Relaxed structures from a DFT study of these cases:
- Sn on Ga's site with added H near the interface of amorphous Al2O3 on amorphous InGaZnO4
- Sn on Ga's site near the interface of amorphous Al2O3 on amorphous InGaZnO4

They can include metastable forms and reference structures, such as a clean host or a free molecule. Learned potentials proposed many of the starting structures, and made any amorphous part.

A periodic cell (Al52Ga19HIn20O158SnZn20, charge +1, net moment 1 μB), relaxed in r2SCAN:
271
Lattice="11 0 0 0 11 0 0 0 25.6374" pbc="T T T"
O 7.575 9.485 0.233
O 0.283 9.926 0.246
Ga 8.302 3.767 0.316
In 2.579 3.966 0.499
O 5.707 7.184 0.649
Zn 6.949 0.257 0.699
Zn 3.551 0.558 0.699
Ga 5.699 5.305 1.085
O 8.97 5.352 1.081
In 3.589 7.528 1.089
O 1.402 7.732 1.141
In 9.417 9.105 1.057
O 5.861 3.246 1.176
In 10.954 6.158 1.165
O 3.845 5.398 1.329
O 9.104 2.688 1.605
O 3.348 9.834 1.622
O 0.416 0.987 1.747
O 3.099 2.222 1.657
Zn 0.011 2.913 1.652
Zn 1.47 9.657 1.845
O 0.946 4.506 2.178
O 5.829 0.314 2.368
O 9.655 7.564 2.541
O 8.796 10.626 2.458
Ga 5.805 2.148 2.583
O 6.414 5.578 2.871
Zn 8.461 5.839 2.938
Ga 10.368 0.33 3.091
O 4.322 7.717 3.098
Ga 2.859 2.059 3.455
Zn 8.871 2.916 3.505
O 0.407 9.759 3.496
In 4.275 9.911 3.514
O 1.056 6.746 3.728
O 7.177 2.135 3.818
O 4.611 2.736 3.901
Zn 5.013 4.742 3.996
Ga 1.361 4.904 3.973
Ga 10.736 8.016 3.98
In 7.375 10.951 4.121
O 2.929 0.412 4.222
O 9.386 4.592 4.244
O 1.625 3.045 4.336
Zn 2.877 7.159 4.259
In 6.064 7.356 4.3
O 10.11 1.503 4.486
O 6.029 9.416 4.479
O 3.232 5.234 4.597
O 7.964 6.962 5.01
Zn 1.596 10.212 5.04
O 2.971 8.867 5.124
Ga 5.744 2.484 5.495
O 8.766 10.102 5.472
Zn 0.148 2.995 5.645
O 6.222 4.281 5.555
O 10.701 8.218 5.783
O 6.561 0.926 5.906
O 0.885 4.954 5.909
In 8.315 5.051 5.945
O 5.117 6.843 6.158
In 2.826 4.173 6.443
In 9.759 0.589 6.479
O 4.157 2.469 6.596
In 8.699 8.307 6.625
Zn 0.339 6.597 6.707
O 0.818 10.805 6.73
In 3.921 8.331 6.917
Zn 2.744 0.993 7.012
O 9.755 2.68 7.028
O 1.529 2.598 7.145
O 4.151 10.464 7.245
O 9.461 6.357 7.316
Zn 5.767 5.474 7.415
O 1.778 7.713 7.581
In 6.351 10.898 7.654
O 7.503 4.552 7.832
O 7.025 8.894 7.79
Ga 0.777 9.293 7.835
O 8.435 0.48 8.136
O 4.084 4.625 8.149
In 8.109 2.636 8.484
Ga 4.406 2.701 8.537
O 6.09 1.925 8.579
O 10.105 9.021 8.603
In 0.279 3.035 8.764
O 3.233 1.229 9.044
Zn 8.757 5.647 8.986
O 4.233 8.358 9.007
Ga 3.805 10.268 9.118
O 1.941 9.78 9.284
O 6.062 6.172 9.466
O 9.547 3.936 9.616
Zn 2.269 7.664 9.56
O 10.855 1.209 9.686
In 6.414 8.356 9.705
O 5.499 10.528 9.857
O 1.72 3.849 10.021
In 9.273 10.913 10.038
Zn 1.552 0.486 10.082
Ga 4.556 5.26 10.107
Ga 10.129 7.989 10.248
O 0.531 6.841 10.3
O 8.466 7.11 10.293
O 4.567 3.373 10.359
Zn 6.133 1.355 10.534
O 8.044 1.725 10.504
O 3.16 6.386 10.709
O 7.787 9.872 11.046
Ga 2.941 2.934 11.161
Zn 7.148 5.88 11.335
O 10.481 9.525 11.256
In 1.26 5.288 11.536
In 9.183 3.007 11.577
O 2.24 1.319 11.668
O 5.899 8.355 11.827
O 3.403 9.23 11.779
O 5.292 5.731 11.948
Ga 4.279 7.374 11.939
Zn 4.975 10.313 12.057
O 5.204 1.207 12.21
O 0.019 3.334 12.329
O 8.139 4.626 12.357
O 2.783 4.126 12.551
O 10.199 0.773 12.882
Ga 0.922 1.522 12.894
Sn 7.644 9.075 12.86
Ga 10.792 9.894 13.04
Ga 2.474 8.991 13.338
Zn 4.309 4.811 13.434
O 0.739 8.262 13.439
O 0.442 5.545 13.486
O 3.427 7.274 13.541
O 7.8 2.176 13.648
Ga 5.937 1.978 13.661
O 1.413 10.681 13.799
O 6.331 10.16 13.947
O 5.87 3.787 14.016
Al 7.72 4.079 13.993
Al 0.066 3.944 14.109
O 9.349 9.722 14.264
O 0.995 2.459 14.398
Al 0.595 6.897 14.538
H 5.922 7.905 14.57
In 9.274 1.183 14.808
O 9.403 3.732 14.822
O 7.415 5.583 14.998
O 3.08 9.188 15.125
O 5.356 1.377 15.358
O 4.103 5.599 15.397
Al 3.59 7.417 15.38
O 5.594 7.537 15.398
O 10.115 7.129 15.457
O 1.919 6.667 15.641
Al 1.862 10.377 15.608
Al 6.212 10.835 15.596
Al 9.749 8.871 15.797
O 3.065 3.325 15.869
Al 5.804 5.581 15.869
O 0.639 4.235 16.031
Al 1.406 2.465 16.122
Al 2.442 4.981 16.097
Al 8.575 6.428 16.071
O 7.871 0.217 16.166
O 2.2 0.916 16.29
O 8.16 8.214 16.301
O 0.314 9.636 16.29
Al 4.596 2.664 16.418
O 10.518 1.842 16.474
Al 9.814 3.541 16.677
O 5.751 4.01 16.81
O 5.519 9.71 16.769
Al 6.526 8.201 16.975
O 8.076 2.711 17.21
O 8.897 5.072 17.176
O 3.883 7.614 17.301
O 6.669 6.354 17.359
Al 7.289 4.205 17.659
O 2.649 10.077 17.668
Al 7.897 1.056 17.758
Al 4.143 9.274 17.822
O 4.267 1.823 17.916
O 2.478 5.176 17.86
Al 2.59 0.964 18.15
O 1.52 2.54 18.054
Al 0.875 9.535 18.051
Al 2.683 6.835 18.372
O 10.3 3.473 18.504
O 1.309 7.894 18.503
O 6.478 0.47 18.628
Al 10.863 1.751 18.67
Al 1.148 4.261 18.689
O 6.765 8.462 18.724
O 10.175 9.062 18.663
O 0.846 0.173 18.813
O 9.308 0.771 18.765
O 0.105 5.696 18.93
Al 7.196 6.733 19.154
O 7.472 4.672 19.347
Al 9.45 4.996 19.258
O 8.929 6.774 19.329
Al 10.672 7.401 19.302
Al 5.093 1.445 19.473
O 4.538 9.295 19.605
Al 9.457 10.279 19.706
Al 6.366 9.923 19.805
O 3.299 0.816 19.892
O 3.422 6.711 19.97
O 5.92 6.334 20.319
O 0.449 1.894 20.447
O 5.964 2.75 20.447
O 1.883 4.203 20.368
O 7.965 10.165 20.54
Al 0.974 0.171 20.724
Al 4.832 7.721 20.742
Al 6.13 4.575 20.798
O 2.033 9.71 20.845
O 5.543 0.3 20.871
O 9.766 4.666 20.978
O 0.097 7.435 21.025
Al 3.734 10.398 20.966
Al 2.94 5.443 21.093
O 10.427 10.388 21.121
O 6.199 8.726 21.444
Al 1.298 2.959 21.505
O 4.376 4.543 21.643
Al 6.585 1.614 21.825
Al 0.057 5.749 21.85
Al 1.644 8.149 21.792
O 3.617 8.261 22.002
O 1.831 6.266 22.187
Al 7.57 9.583 22.16
O 8.247 2.319 22.264
O 7.171 4.84 22.3
Al 8.844 4.167 22.411
O 1.012 0.464 22.538
O 2.702 2.434 22.512
O 0.462 3.968 22.654
O 3.862 10.906 22.772
Al 4.145 3.349 22.933
Al 10.603 10.244 22.897
O 6.961 0.077 23.008
O 9.053 9.069 23.008
O 5.606 2.372 23.133
O 9.784 5.922 23.118
Al 2.476 0.838 23.323
O 0.761 8.854 23.287
O 5.017 6.436 23.572
Al 4.149 7.912 23.634
Al 6.571 5.759 23.707
Al 9.282 7.454 23.78
Al 5.338 10.825 23.767
Al 8.708 1.721 23.888
O 10.005 0.535 24.2
O 9.314 3.532 24.206
O 7.575 7.164 24.191
Al 0.1 3.947 24.344
O 5.369 9.116 24.253
O 4.069 3.48 24.695
O 2.838 8.06 24.773
O 2.153 0.539 24.985
Al 5.721 2.646 25.03
Al 1.053 8.403 25.024
O 6.7 4.607 25.089
O 5.196 0.812 25.25
O 7.504 1.948 25.193
O 0.999 5.167 25.215
O 10.271 7.673 25.242
Al 6.569 8.224 25.209
O 0.595 2.591 25.353
Al 0.448 0.76 25.518

A periodic cell (Al52Ga19HIn20O158SnZn20, charge +1, net moment 1 μB), relaxed in r2SCAN:
271
Lattice="11 0 0 0 11 0 0 0 25.6374" pbc="T T T"
O 7.543 9.494 0.179
O 0.259 9.928 0.207
Ga 8.282 3.758 0.283
In 2.545 3.934 0.486
O 5.67 7.197 0.648
Zn 6.973 0.27 0.732
Zn 3.543 0.553 0.686
Ga 5.654 5.297 1.026
In 9.381 9.124 0.987
O 5.799 3.24 1.136
O 8.937 5.34 1.059
In 10.916 6.16 1.138
In 3.54 7.515 1.076
O 1.366 7.742 1.125
O 3.804 5.381 1.307
O 9.053 2.677 1.594
Zn 10.957 2.904 1.632
O 0.352 0.974 1.724
O 3.032 2.187 1.686
O 3.254 9.905 1.694
Zn 1.386 9.666 1.842
O 0.884 4.495 2.15
O 5.755 0.328 2.357
O 8.679 10.669 2.367
Ga 5.68 2.16 2.544
O 9.552 7.582 2.462
O 6.317 5.568 2.822
Zn 8.369 5.848 2.889
Ga 10.249 0.347 3.043
O 4.164 7.735 3.082
Ga 2.735 2.038 3.482
Zn 8.773 2.926 3.477
O 0.281 9.77 3.472
In 4.085 9.927 3.608
O 0.921 6.739 3.674
O 7.054 2.195 3.799
O 4.493 2.736 3.869
Zn 4.859 4.746 3.894
Ga 10.608 8.011 3.909
Ga 1.203 4.905 3.955
In 7.224 10.969 4.051
O 9.324 4.599 4.214
Zn 2.74 7.138 4.244
In 5.919 7.354 4.202
O 1.493 3.055 4.329
O 2.759 0.46 4.447
O 9.994 1.5 4.457
O 3.09 5.223 4.544
O 5.888 9.419 4.469
O 7.831 6.931 4.871
O 2.775 8.846 5.123
Zn 1.333 10.114 5.135
Ga 5.685 2.527 5.428
O 8.633 10.113 5.356
O 6.096 4.345 5.483
Zn 0.031 2.977 5.632
O 10.527 8.209 5.704
O 6.451 0.941 5.863
O 0.748 4.993 5.919
In 8.226 5.059 5.893
O 4.941 6.889 6.052
In 9.598 0.567 6.432
In 2.683 4.184 6.394
In 8.481 8.29 6.412
O 4.078 2.509 6.511
Zn 2.731 1.007 6.731
Zn 0.172 6.654 6.711
O 0.58 10.748 6.822
In 3.776 8.35 6.9
O 9.678 2.634 7.028
O 1.441 2.559 7.103
Zn 5.619 5.452 7.232
O 3.994 10.479 7.204
O 9.266 6.446 7.308
In 6.216 10.94 7.624
O 7.411 4.498 7.739
O 1.549 7.805 7.67
O 6.931 8.933 7.686
O 8.305 0.469 8.123
O 3.943 4.625 8.082
Ga 0.638 9.4 8.098
Ga 4.283 2.736 8.436
O 5.993 2.002 8.5
In 8.035 2.632 8.463
In 0.189 3.003 8.737
O 3.132 1.3 8.996
Zn 8.503 5.648 8.952
O 4.085 8.413 8.994
O 10.043 9.172 9.05
O 5.926 6.232 9.1
Ga 3.689 10.357 9.096
In 6.297 8.269 9.539
O 1.865 9.866 9.477
O 9.457 3.949 9.574
Zn 2.185 7.62 9.555
O 5.414 10.632 9.724
O 10.651 1.237 9.852
Zn 1.456 0.685 10.026
O 1.629 3.824 10.028
Ga 4.603 5.302 9.979
In 8.999 10.866 10.051
O 4.566 3.421 10.295
O 8.333 7.046 10.333
Zn 5.944 1.628 10.463
O 7.93 1.707 10.542
O 0.493 6.926 10.492
Ga 9.979 7.909 10.471
O 3.132 6.327 10.645
Ga 2.948 2.976 11.128
O 7.281 9.714 11.193
In 9.218 2.988 11.514
O 2.259 1.356 11.644
In 1.225 5.257 11.575
O 5.429 5.93 11.772
O 9.806 9.257 11.84
Zn 7.385 6.127 11.852
Ga 4.194 7.297 11.88
O 3.894 9.17 11.88
Zn 5.414 10.393 11.882
O 5.2 1.281 12.188
O 0.031 3.312 12.376
O 8.304 4.593 12.448
O 2.855 4.181 12.509
Ga 0.991 1.535 12.918
O 10.323 0.674 13.014
Sn 8.045 9.366 13.036
O 7.418 7.522 13.304
Ga 10.962 9.866 13.291
Zn 4.38 4.815 13.427
O 0.952 8.277 13.428
Ga 2.72 9.038 13.364
O 0.492 5.556 13.547
O 3.466 7.207 13.521
Ga 6.007 1.961 13.645
O 7.877 2.136 13.683
O 1.645 10.675 13.813
O 5.958 3.798 13.879
O 6.558 10.349 13.921
Al 7.817 4.005 14.041
H 6.761 7.466 14.07
Al 0.124 3.945 14.164
O 1.064 2.458 14.426
O 9.497 9.704 14.509
Al 0.743 6.931 14.576
In 9.367 1.236 14.905
O 9.492 3.646 14.893
O 7.547 5.446 15.105
O 3.309 9.182 15.127
O 5.423 1.401 15.354
O 4.184 5.543 15.35
Al 3.825 7.396 15.365
O 5.741 7.427 15.396
O 10.279 7.149 15.543
Al 6.308 10.873 15.614
O 2.07 6.701 15.669
Al 2.093 10.357 15.669
O 3.133 3.33 15.874
Al 5.882 5.624 15.876
Al 1.499 2.477 16.147
O 0.721 4.245 16.053
Al 2.537 4.996 16.102
Al 8.719 6.403 16.069
Al 9.885 8.846 16.09
O 7.949 0.268 16.215
O 2.309 0.935 16.302
O 0.522 9.62 16.279
Al 4.666 2.678 16.42
O 8.26 8.143 16.372
O 10.628 1.844 16.559
Al 9.892 3.545 16.743
O 5.615 9.704 16.728
O 5.814 4.006 16.779
Al 6.56 8.123 16.89
O 9.034 5.097 17.234
O 8.15 2.767 17.251
O 3.988 7.601 17.328
O 6.762 6.256 17.427
Al 7.339 4.298 17.642
O 2.778 10.079 17.633
Al 7.948 1.111 17.796
Al 4.273 9.26 17.814
O 4.346 1.839 17.919
O 2.554 5.178 17.869
Al 1.021 9.541 18.034
O 1.614 2.545 18.073
Al 2.686 0.989 18.153
Al 2.761 6.841 18.365
O 10.396 3.474 18.541
O 1.39 7.911 18.534
O 10.21 9.056 18.469
O 6.532 0.478 18.632
Al 10.941 1.741 18.644
Al 1.21 4.269 18.687
O 6.764 8.443 18.676
O 0.933 0.158 18.796
O 9.374 0.769 18.763
O 0.166 5.711 18.916
Al 9.502 5.01 19.247
Al 7.249 6.748 19.16
Al 10.733 7.399 19.272
O 7.543 4.665 19.368
O 8.985 6.806 19.352
Al 5.154 1.451 19.472
O 4.588 9.304 19.609
Al 9.509 10.24 19.631
Al 6.416 9.908 19.774
O 3.372 0.823 19.884
O 3.471 6.709 19.976
O 5.972 6.337 20.33
O 0.498 1.868 20.435
O 5.999 2.756 20.447
O 1.915 4.208 20.373
O 8.028 10.112 20.491
Al 1.017 0.154 20.705
Al 4.874 7.719 20.739
Al 6.183 4.577 20.78
O 2.094 9.715 20.831
O 5.606 0.297 20.869
O 9.813 4.675 20.967
O 0.141 7.451 20.998
O 10.486 10.315 21.049
Al 3.791 10.407 20.956
Al 2.977 5.444 21.094
O 6.237 8.727 21.438
Al 1.314 2.959 21.491
O 4.408 4.54 21.645
Al 6.609 1.623 21.817
Al 0.087 5.76 21.833
Al 1.686 8.151 21.771
O 3.647 8.252 21.996
Al 7.604 9.59 22.13
O 8.268 2.322 22.241
O 1.855 6.268 22.18
O 7.201 4.837 22.296
Al 8.876 4.171 22.391
O 1.018 0.435 22.52
O 2.711 2.414 22.49
O 0.479 3.959 22.648
O 3.889 10.911 22.758
Al 4.149 3.334 22.914
Al 10.622 10.222 22.852
O 7.004 0.08 23.003
O 9.078 9.065 22.98
O 5.612 2.358 23.125
O 9.804 5.923 23.098
Al 2.485 0.821 23.303
O 0.783 8.844 23.262
O 5.022 6.435 23.59
Al 4.148 7.909 23.633
Al 6.577 5.754 23.686
Al 9.28 7.447 23.752
Al 5.365 10.826 23.756
Al 8.698 1.707 23.865
O 10.007 0.534 24.165
O 9.316 3.531 24.192
O 7.577 7.16 24.18
O 5.361 9.116 24.233
Al 0.097 3.948 24.33
O 4.045 3.455 24.678
O 2.834 8.071 24.771
O 2.147 0.538 24.967
Al 5.702 2.623 25.011
Al 1.041 8.403 25.003
O 6.683 4.609 25.074
O 5.194 0.8 25.245
O 7.497 1.953 25.174
O 0.987 5.172 25.202
O 10.264 7.672 25.211
Al 6.545 8.214 25.188
O 0.594 2.594 25.346
Al 0.436 0.759 25.487

A periodic cell (Al52Ga19HIn20O158SnZn20, charge +1, net moment 1 μB), relaxed in r2SCAN:
271
Lattice="11 0 0 0 11 0 0 0 25.6374" pbc="T T T"
O 7.577 9.483 0.225
O 0.28 9.921 0.234
Ga 8.298 3.757 0.308
In 2.576 3.962 0.495
O 5.7 7.182 0.638
Zn 6.966 0.257 0.701
Zn 3.553 0.555 0.694
In 9.417 9.1 1.045
Ga 5.696 5.304 1.069
O 8.975 5.339 1.067
In 3.583 7.524 1.081
O 1.399 7.73 1.135
O 5.86 3.241 1.172
In 10.956 6.152 1.169
O 3.843 5.393 1.327
O 3.089 2.219 1.645
O 9.093 2.673 1.598
Zn 10.997 2.901 1.638
O 3.349 9.826 1.602
O 0.414 0.978 1.734
Zn 1.472 9.663 1.83
O 0.937 4.482 2.174
O 5.83 0.302 2.363
O 8.783 10.626 2.438
O 9.643 7.556 2.526
Ga 5.802 2.135 2.571
O 6.41 5.581 2.851
Zn 8.45 5.834 2.915
Ga 10.357 0.322 3.069
O 4.318 7.722 3.083
Ga 2.851 2.049 3.44
Zn 8.862 2.909 3.494
O 0.394 9.751 3.475
In 4.277 9.905 3.494
O 1.058 6.74 3.686
O 7.17 2.125 3.814
O 4.602 2.718 3.881
Zn 4.992 4.729 3.944
Ga 1.351 4.9 3.956
Ga 10.739 8.002 3.954
In 7.373 10.946 4.118
O 2.917 0.392 4.179
O 9.372 4.591 4.223
Zn 2.878 7.149 4.247
In 6.051 7.353 4.282
O 1.647 3.04 4.361
O 10.12 1.506 4.457
O 3.218 5.226 4.549
O 6.024 9.417 4.482
O 7.95 6.954 4.991
Zn 1.589 10.207 5.011
O 2.952 8.858 5.111
O 8.793 10.099 5.438
Ga 5.734 2.471 5.48
O 6.18 4.281 5.51
Zn 0.139 3.006 5.645
O 10.699 8.184 5.753
O 6.599 0.938 5.923
O 0.868 4.953 5.882
In 8.293 5.042 5.916
O 5.079 6.86 6.116
In 9.788 0.592 6.433
In 2.811 4.107 6.367
O 4.157 2.389 6.567
In 8.704 8.292 6.573
Zn 0.328 6.588 6.703
O 0.849 10.8 6.715
In 3.894 8.332 6.902
Zn 2.741 0.986 7.032
O 9.747 2.668 7.003
O 1.513 2.585 7.159
Zn 5.667 5.41 7.338
O 9.446 6.341 7.33
O 4.146 10.45 7.26
O 1.775 7.717 7.612
O 7.463 4.476 7.75
In 6.339 10.895 7.653
O 7.061 8.9 7.767
Ga 0.845 9.33 7.863
O 4.001 4.565 8.039
O 8.438 0.469 8.085
In 8.11 2.604 8.466
Ga 4.398 2.76 8.523
O 10.125 9.063 8.537
O 6.089 1.962 8.604
In 0.274 3.099 8.775
Zn 8.615 5.538 8.942
O 4.22 8.383 9.009
O 3.307 1.233 9.075
O 5.954 6.127 9.233
Ga 3.862 10.287 9.15
O 1.968 9.807 9.337
O 10.95 1.196 9.555
O 9.459 3.842 9.626
Zn 2.307 7.629 9.582
In 6.327 8.165 9.561
O 5.633 10.517 9.814
In 9.377 10.956 9.881
O 1.724 3.912 10.017
Zn 1.645 0.571 10.089
O 8.367 7.104 10.095
Ga 10.041 7.92 10.066
Ga 4.702 5.312 10.287
O 4.568 3.441 10.371
O 0.533 6.936 10.369
Zn 6.1 1.434 10.52
O 8.077 1.507 10.559
O 3.271 6.461 10.783
Ga 2.917 3.012 11.198
O 10.059 9.481 11.157
In 1.214 5.316 11.588
O 2.215 1.395 11.704
In 9.214 2.821 11.693
Zn 7.624 6.188 11.751
O 6.135 8.612 11.76
O 3.514 9.303 11.845
O 5.545 5.978 11.968
Ga 4.381 7.525 11.973
Zn 5.099 10.391 12.097
O 5.22 1.284 12.21
O 10.971 3.631 12.246
O 8.111 4.488 12.373
O 2.874 4.265 12.522
O 10.143 1.006 12.81
O 8.852 7.668 12.753
Ga 10.227 9.014 12.913
Ga 0.978 1.248 13.045
Zn 4.383 4.94 13.425
Ga 2.488 9.094 13.379
O 0.777 8.225 13.452
Sn 7.35 8.726 13.519
O 0.577 5.58 13.619
O 3.522 7.346 13.574
Ga 5.915 2.005 13.716
O 7.77 2.172 13.776
O 1.545 10.692 13.893
O 5.852 3.821 14.035
Al 0.047 3.963 14.036
Al 7.72 4.064 14.042
O 6.306 10.363 14.011
O 1.009 2.505 14.333
O 9.317 9.768 14.374
H 5.935 7.55 14.635
Al 0.622 6.916 14.662
In 9.287 1.078 14.775
O 9.414 3.831 14.829
O 7.377 5.599 15.043
O 3.086 9.176 15.194
O 5.326 1.43 15.424
O 4.084 5.592 15.415
Al 3.593 7.429 15.428
O 5.546 7.492 15.528
O 10.142 7.195 15.567
O 1.942 6.707 15.746
Al 1.894 10.393 15.667
Al 6.185 10.913 15.715
O 3.043 3.329 15.893
Al 9.75 8.932 15.95
Al 5.767 5.571 15.964
Al 1.376 2.474 16.095
O 0.641 4.229 16.102
Al 2.427 4.979 16.12
Al 8.592 6.422 16.083
O 7.874 0.2 16.23
O 2.194 0.945 16.328
O 8.116 8.214 16.292
O 0.34 9.665 16.339
O 10.502 1.842 16.413
Al 4.56 2.693 16.472
Al 9.819 3.545 16.658
O 5.512 9.71 16.816
O 5.73 4.016 16.883
Al 6.507 8.189 17.041
O 8.068 2.728 17.219
O 8.899 5.08 17.202
O 6.67 6.341 17.436
O 3.896 7.62 17.363
Al 7.293 4.217 17.695
O 2.65 10.102 17.699
Al 7.905 1.083 17.789
O 2.501 5.173 17.888
Al 4.132 9.283 17.861
O 4.247 1.843 17.963
O 1.498 2.536 18.086
Al 0.891 9.547 18.085
Al 2.577 0.992 18.179
Al 2.68 6.835 18.398
O 10.284 3.466 18.511
O 1.313 7.908 18.541
O 6.473 0.49 18.643
O 10.149 9.06 18.625
Al 10.865 1.766 18.723
Al 1.143 4.263 18.673
O 0.835 0.175 18.849
O 9.315 0.784 18.788
O 6.786 8.467 18.769
O 0.104 5.7 18.912
Al 7.207 6.731 19.201
Al 9.457 4.992 19.263
Al 10.672 7.397 19.307
O 7.484 4.669 19.385
O 8.937 6.775 19.358
Al 5.083 1.452 19.502
O 4.545 9.303 19.631
Al 9.459 10.279 19.708
Al 6.368 9.935 19.828
O 3.287 0.817 19.929
O 3.425 6.718 19.995
O 1.871 4.215 20.372
O 5.923 6.335 20.354
O 0.438 1.891 20.488
O 5.961 2.753 20.463
O 7.971 10.182 20.555
Al 0.978 0.167 20.744
Al 6.131 4.572 20.814
Al 4.838 7.724 20.764
O 5.546 0.305 20.891
O 2.03 9.702 20.851
O 9.781 4.662 20.983
O 0.101 7.428 21.028
Al 3.728 10.388 20.99
Al 2.94 5.441 21.102
O 10.434 10.364 21.121
Al 1.3 2.972 21.512
O 6.207 8.733 21.463
O 4.372 4.536 21.65
Al 6.59 1.617 21.833
Al 1.646 8.144 21.796
Al 0.064 5.746 21.858
O 3.622 8.282 22.011
O 1.836 6.271 22.199
Al 7.577 9.589 22.172
O 8.25 2.318 22.259
O 7.175 4.835 22.31
Al 8.848 4.166 22.411
O 2.697 2.431 22.518
O 1.011 0.442 22.555
O 0.473 3.979 22.665
O 3.863 10.909 22.786
Al 4.142 3.342 22.936
Al 10.603 10.23 22.901
O 6.973 0.083 23.024
O 9.056 9.064 23.015
O 5.605 2.368 23.139
O 9.784 5.917 23.12
Al 2.475 0.837 23.33
O 0.758 8.839 23.287
O 5.019 6.441 23.561
Al 4.151 7.917 23.639
Al 6.57 5.76 23.707
Al 9.282 7.447 23.781
Al 5.343 10.829 23.773
Al 8.704 1.713 23.882
O 9.999 0.528 24.198
O 9.313 3.527 24.201
O 7.575 7.162 24.192
Al 0.095 3.949 24.348
O 5.369 9.12 24.258
O 4.067 3.478 24.697
O 2.836 8.054 24.77
O 2.151 0.539 24.99
Al 5.719 2.642 25.031
Al 1.051 8.393 25.022
O 6.694 4.608 25.088
O 7.504 1.949 25.189
O 1 5.165 25.219
O 10.271 7.664 25.242
Al 6.568 8.224 25.207
O 5.201 0.812 25.256
O 0.589 2.587 25.346
Al 0.444 0.755 25.508
